Relaxed surfaces of ZrAl3 (Pm-3m)

Miller indices refer to the conventional cell with roughly a = 4.1 Å. A slab's termination, or an adsorbate's site, needn't be the most stable one. Unless it was free, the lattice is the bulk crystal's, which may come from another functional.

A (111) slab (21 Al and 7 Zr atoms), relaxed in r2SCAN:
28
Lattice="5.7778 0 0 2.8889 5.0038 0 0 0 29.1528" pbc="T T F"
Al 2.889 0.009 7.298
Al 1.453 2.497 7.298
Al 4.325 2.497 7.298
Zr 0 0 7.602
Al 1.469 0.848 9.805
Al 4.309 0.848 9.805
Al 2.889 3.307 9.805
Zr 5.778 3.336 9.888
Zr 2.889 1.668 12.211
Al 5.778 1.679 12.208
Al 4.343 4.164 12.208
Al 7.213 4.164 12.208
Zr 0 0 14.576
Al 2.889 0 14.576
Al 1.444 2.502 14.576
Al 4.333 2.502 14.576
Al 1.454 0.839 16.945
Al 4.324 0.839 16.945
Al 2.889 3.325 16.945
Zr 5.778 3.336 16.942
Zr 2.889 1.668 19.265
Al 5.778 1.696 19.348
Al 4.358 4.156 19.348
Al 7.198 4.156 19.348
Zr 0 0 21.551
Al 4.341 2.507 21.854
Al 7.214 2.507 21.854
Al 5.778 4.994 21.854

A (221) slab (48 Al and 16 Zr atoms), relaxed in r2SCAN:
64
Lattice="5.7778 0 0 0 17.3335 0 0 0 25.8948" pbc="T T F"
Al 1.385 1.332 7.569
Al 4.392 1.332 7.569
Al 0 16.301 8.012
Al 2.889 7.576 8.051
Zr 0 7.641 8.256
Zr 2.889 16.357 8.351
Al 1.43 5.255 8.718
Al 4.347 5.255 8.718
Al 1.445 13.922 8.701
Al 4.332 13.922 8.701
Al 0 2.92 9.327
Al 2.889 11.597 9.331
Zr 2.889 2.888 9.603
Zr 0 11.622 9.63
Al 1.474 9.183 10.07
Al 4.304 9.183 10.07
Al 1.41 0.484 10.24
Al 4.367 0.484 10.24
Al 0 6.723 10.879
Zr 2.889 6.753 10.921
Al 2.889 15.37 10.929
Zr 0 15.418 10.974
Al 1.44 4.336 11.546
Al 4.337 4.336 11.546
Al 1.459 13.014 11.566
Al 4.319 13.014 11.566
Al 0 10.591 12.233
Zr 2.889 10.589 12.24
Zr 0 1.942 12.288
Al 2.889 1.932 12.287
Al 1.436 8.188 12.904
Al 4.342 8.188 12.904
Al 1.436 16.849 12.991
Al 4.342 16.849 12.991
Zr 0 5.762 13.607
Al 2.889 5.772 13.608
Al 0 14.446 13.662
Zr 2.889 14.449 13.655
Al 1.44 3.367 14.349
Al 4.337 3.367 14.349
Al 1.459 12.023 14.329
Al 4.319 12.023 14.329
Zr 0 9.619 14.921
Al 0 0.98 15.016
Zr 2.889 0.951 14.974
Al 2.889 9.667 14.966
Al 1.41 7.219 15.655
Al 4.367 7.219 15.655
Al 1.474 15.854 15.825
Al 4.304 15.854 15.825
Zr 2.889 4.815 16.292
Zr 0 13.416 16.265
Al 0 4.784 16.568
Al 2.889 13.44 16.564
Al 1.43 2.448 17.177
Al 4.347 2.448 17.177
Al 1.445 11.116 17.193
Al 4.332 11.116 17.193
Zr 2.889 8.68 17.544
Zr 0 0.063 17.638
Al 2.889 0.127 17.844
Al 0 8.737 17.883
Al 1.385 6.372 18.326
Al 4.392 6.372 18.326
